Relaxed structures from a DFT study of the gas-phase ligand exchange Ti(CH3)Cl3 + AlH3 → TiH(CH3)Cl2 + AlH2Cl

They can include metastable forms and fragments. Learned potentials proposed many of the starting structures.

A free molecule (1 C, 2 Cl, 4 H and 1 Ti atoms, singlet), relaxed in ωB97X-D3(BJ):
8
pbc="F F F"
Ti 0.008 0.129 0.911
C -0.011 -0.158 -1.083
H -1.023 -0.492 -1.368
H 0.732 -0.938 -1.321
H 0.241 0.776 -1.612
Cl 2.05 0.573 1.528
Cl -1.608 1.494 1.435
H -0.389 -1.385 1.51

The products' complex (1 Al, 1 C, 3 Cl, 6 H and 1 Ti atoms, singlet), relaxed in ωB97X-D3(BJ):
12
pbc="F F F"
Ti 0.179 -0.901 0.054
C -0.967 -0.36 -1.546
H -1.988 -0.04 -1.295
H -0.995 -1.333 -2.073
H -0.474 0.392 -2.18
Cl 2.154 2.47 0.668
Cl -1.072 -2.324 1.117
Cl 2.016 -1.575 -0.903
Al 0.616 1.34 1.546
H -0.368 0.813 0.254
H 1.079 -0.282 1.542
H -0.179 1.8 2.817

An intermediate (1 Al, 1 C, 3 Cl, 6 H and 1 Ti atoms, singlet), relaxed in ωB97X-D3(BJ):
12
pbc="F F F"
Ti 0.375 -0.588 0.742
C 0.765 -1.134 -1.188
H -0.144 -1.382 -1.755
H 1.361 -2.048 -1.012
H 1.368 -0.392 -1.731
Cl -0.688 1.003 2.267
Cl -0.677 -2.381 1.386
Cl 2.424 -0.354 1.436
Al -1.236 1.875 0.284
H -0.378 0.576 -0.4
H -0.408 3.185 -0.002
H -2.764 1.64 -0.026
